Relaxed structures: P42/mnm TiO2(100) on P42/mnm GeO2(110)

4 cells of TiO2(100) on 3 of GeO2(110), with [001] along [001]; the film is strained by +1.7% and −2.8% in the plane and +0.2% along its normal. The learned potential PET-MAD placed the film on the substrate, for up to three pairs of terminations. DFT then relaxed up to 6 Å on each side of the interface, with the rest of the substrate held and the rest of the film rigid, and the same atoms of each slab alone.

The interface (36 Ge, 136 O and 32 Ti atoms), relaxed in r2SCAN+rVV10:
204
Lattice="2.8753 0 0 0 18.6658 0 0 0 51.2" pbc="T T F"
O 2.872 0.003 6.865
O 2.872 6.225 6.865
O 2.872 12.447 6.865
Ge 1.435 6.22 7.94
Ge 1.435 12.442 7.94
Ge 1.435 18.664 7.94
O 1.437 1.957 7.964
O 1.436 4.259 7.955
O 1.437 8.179 7.964
O 1.436 10.481 7.955
O 1.437 14.401 7.964
O 1.436 16.703 7.955
Ge 2.874 3.109 8.25
Ge 2.874 9.331 8.25
Ge 2.874 15.553 8.25
O 0 6.217 9.306
O 0 12.439 9.306
O 0 18.66 9.306
O 2.875 3.111 10.047
O 2.875 9.333 10.047
O 2.875 15.555 10.047
Ge 2.875 -0.001 11.178
O 1.437 1.223 11.231
O 1.438 4.997 11.236
Ge 2.875 6.221 11.178
O 1.437 7.445 11.231
O 1.438 11.219 11.236
Ge 2.875 12.443 11.178
O 1.437 13.667 11.231
O 1.438 17.441 11.236
Ge 1.437 3.11 11.287
Ge 1.437 9.332 11.287
Ge 1.437 15.553 11.287
O 0 3.111 12.443
O 0 9.333 12.443
O 0 15.555 12.443
O 0 0 13.134
O 0 6.222 13.134
O 0 12.444 13.134
Ge 1.438 0 14.344
O 1.438 1.901 14.344
Ge 0 3.111 14.344
O 1.438 4.321 14.344
Ge 1.438 6.222 14.344
O 1.438 8.123 14.344
Ge 0 9.333 14.344
O 1.438 10.543 14.344
Ge 1.438 12.444 14.344
O 1.438 14.345 14.344
Ge 0 15.555 14.344
O 1.438 16.765 14.344
O 0 0 15.554
O 0 6.222 15.554
O 0 12.444 15.554
O 0 3.111 16.245
O 0 9.333 16.245
O 0 15.555 16.245
Ge 0 0 17.455
O 1.438 1.21 17.455
Ge 1.438 3.111 17.455
O 1.438 5.012 17.455
Ge 0 6.222 17.455
O 1.438 7.432 17.455
Ge 1.438 9.333 17.455
O 1.438 11.234 17.455
Ge 0 12.444 17.455
O 1.438 13.654 17.455
Ge 1.438 15.555 17.455
O 1.438 17.456 17.455
O 0 3.111 18.665
O 0 9.333 18.665
O 0 15.555 18.665
O 0 0 19.356
O 0 6.222 19.356
O 0 12.444 19.356
Ge 1.438 0.001 20.522
Ge 1.438 6.217 20.517
Ge 1.438 12.449 20.519
O 1.437 1.899 20.569
Ge 2.875 3.109 20.638
O 1.437 4.335 20.573
O 1.44 8.117 20.588
Ge 0.003 9.33 20.616
O 1.44 10.543 20.574
O 1.447 14.326 20.564
Ge 0.008 15.558 20.618
O 1.447 16.777 20.552
O 0 0.018 21.744
O 0 6.256 21.736
O 0 12.394 21.746
O 0.008 3.101 22.524
O 2.871 9.325 22.536
O 2.871 15.571 22.474
Ge 2.875 6.182 23.54
Ge 2.875 0.035 23.564
Ge 0.001 12.45 23.553
O 1.437 1.21 23.737
O 1.437 5.022 23.663
O 1.439 13.612 23.683
O 1.437 17.542 23.725
O 1.438 7.337 23.812
Ge 1.435 15.592 23.823
Ge 1.444 3.111 23.866
Ge 1.434 9.292 23.851
O 1.439 11.264 23.867
O 2.872 15.661 24.891
O 0.007 3.163 24.993
O 2.872 9.156 24.957
O 1.437 0.163 26.19
O 1.437 5.269 26.288
O 1.438 13.778 26.266
O 1.438 10.42 26.665
Ti 0 4.54 27.171
Ti 0.001 9.458 27.224
Ti 2.875 18.437 27.304
Ti 0 13.677 27.403
O 1.437 8.13 27.899
O 1.438 3.377 27.994
O 1.438 17.35 28.129
O 1.438 12.712 28.377
O 0 1.117 28.546
O 0 15.127 28.55
O 2.875 5.81 28.564
O 0 10.406 28.849
Ti 1.438 6.901 29.346
Ti 1.438 2.156 29.454
Ti 1.44 16.079 29.545
Ti 1.436 11.409 29.682
O 0 7.682 30.336
O 0 2.94 30.384
O 0.001 16.921 30.449
O 0 12.251 30.619
O 1.438 0.608 30.888
O 1.438 5.277 30.911
O 1.438 14.612 30.888
O 1.438 9.95 31.004
Ti 0.001 4.429 31.853
Ti 0.001 9.096 31.853
Ti 0.001 13.762 31.853
Ti 0.001 18.429 31.853
O 1.438 3.55 32.788
O 1.438 8.217 32.788
O 1.438 12.883 32.788
O 1.438 17.55 32.788
O 2.875 1.221 33.212
O 2.875 5.888 33.212
O 2.875 10.554 33.212
O 2.875 15.221 33.212
Ti 1.438 2.096 34.151
Ti 1.438 6.762 34.151
Ti 1.438 11.429 34.151
Ti 1.438 16.095 34.151
O 0.001 2.972 35.088
O 0.001 7.639 35.088
O 0.001 12.305 35.088
O 0.001 16.972 35.088
O 1.439 0.636 35.511
O 1.439 5.302 35.511
O 1.439 9.969 35.511
O 1.439 14.635 35.511
Ti 0.001 4.429 36.451
Ti 0.001 9.096 36.451
Ti 0.001 13.762 36.451
Ti 0.001 18.429 36.451
O 1.438 3.55 37.386
O 1.438 8.217 37.386
O 1.438 12.883 37.386
O 1.438 17.55 37.386
O 2.875 1.221 37.81
O 2.875 5.888 37.81
O 2.875 10.554 37.81
O 2.875 15.221 37.81
Ti 1.438 2.096 38.749
Ti 1.438 6.762 38.749
Ti 1.438 11.429 38.749
Ti 1.438 16.095 38.749
O 0.001 2.938 39.683
O 0.001 7.605 39.683
O 0.001 12.271 39.683
O 0.001 16.938 39.683
O 1.439 0.61 40.142
O 1.439 5.276 40.142
O 1.439 9.943 40.142
O 1.439 14.609 40.142
Ti 2.87 4.46 41.074
Ti 2.87 9.127 41.074
Ti 2.87 13.793 41.074
Ti 2.87 18.459 41.074
O 1.438 3.431 41.96
O 1.438 8.097 41.96
O 1.438 12.764 41.96
O 1.438 17.43 41.96
O 0.002 0.982 42.511
O 0.002 5.649 42.511
O 0.002 10.315 42.511
O 0.002 14.982 42.511
Ti 1.435 2.177 43.304
Ti 1.435 6.843 43.304
Ti 1.435 11.51 43.304
Ti 1.435 16.176 43.304
O 2.873 2.655 44.322
O 2.873 7.321 44.322
O 2.873 11.988 44.322
O 2.873 16.654 44.322

The strained slab of P42/mnm TiO2(100) alone (64 O and 32 Ti atoms), relaxed in r2SCAN+rVV10:
96
Lattice="2.8753 0 0 0 18.6658 0 0 0 32" pbc="T T F"
O 1.438 0.287 6.978
O 1.437 4.954 6.978
O 1.437 9.62 6.978
O 1.438 14.286 6.978
Ti 2.874 4.473 7.995
Ti 2.875 9.139 7.995
Ti 0 13.806 7.995
Ti 0 18.472 7.995
O 1.438 3.287 8.794
O 1.438 7.954 8.794
O 1.438 12.62 8.794
O 1.438 17.287 8.794
O 0.001 1.059 9.348
O 0 5.726 9.348
O 0 10.392 9.348
O 0 15.059 9.348
Ti 1.437 2.089 10.228
Ti 1.439 6.755 10.229
Ti 1.439 11.422 10.228
Ti 1.438 16.088 10.228
O 0 2.918 11.158
O 0 7.584 11.158
O 0 12.251 11.158
O 0 16.917 11.158
O 1.438 0.583 11.623
O 1.438 5.249 11.623
O 1.438 9.916 11.623
O 1.438 14.582 11.623
Ti 0.001 4.396 12.552
Ti 0.001 9.062 12.552
Ti 0.001 13.729 12.552
Ti 0.001 18.395 12.552
O 1.438 3.517 13.487
O 1.438 8.183 13.487
O 1.438 12.85 13.487
O 1.438 17.516 13.487
O 2.875 1.188 13.911
O 2.875 5.854 13.911
O 2.875 10.521 13.911
O 2.875 15.187 13.911
Ti 1.438 2.062 14.85
Ti 1.438 6.729 14.85
Ti 1.438 11.395 14.85
Ti 1.438 16.062 14.85
O 0.001 2.939 15.787
O 0.001 7.605 15.787
O 0.001 12.272 15.787
O 0.001 16.938 15.787
O 1.439 0.602 16.211
O 1.439 5.269 16.211
O 1.439 9.935 16.211
O 1.439 14.602 16.211
Ti 0.001 4.396 17.151
Ti 0.001 9.062 17.151
Ti 0.001 13.729 17.151
Ti 0.001 18.395 17.151
O 1.438 3.517 18.086
O 1.438 8.183 18.086
O 1.438 12.85 18.086
O 1.438 17.516 18.086
O 2.875 1.188 18.51
O 2.875 5.854 18.51
O 2.875 10.521 18.51
O 2.875 15.187 18.51
Ti 1.438 2.062 19.448
Ti 1.438 6.729 19.448
Ti 1.438 11.395 19.448
Ti 1.438 16.062 19.448
O 0.001 2.905 20.382
O 0.001 7.571 20.382
O 0.001 12.238 20.382
O 0.001 16.904 20.382
O 1.439 0.576 20.842
O 1.439 5.242 20.842
O 1.439 9.909 20.842
O 1.439 14.575 20.842
Ti 2.87 4.427 21.773
Ti 2.87 9.093 21.773
Ti 2.87 13.759 21.773
Ti 2.87 18.426 21.773
O 1.438 3.397 22.659
O 1.438 8.063 22.659
O 1.438 12.73 22.659
O 1.438 17.396 22.659
O 0.002 0.949 23.21
O 0.002 5.615 23.21
O 0.002 10.282 23.21
O 0.002 14.948 23.21
Ti 1.435 2.143 24.003
Ti 1.435 6.81 24.003
Ti 1.435 11.476 24.003
Ti 1.435 16.142 24.003
O 2.873 2.621 25.022
O 2.873 7.288 25.022
O 2.873 11.954 25.022
O 2.873 16.621 25.022
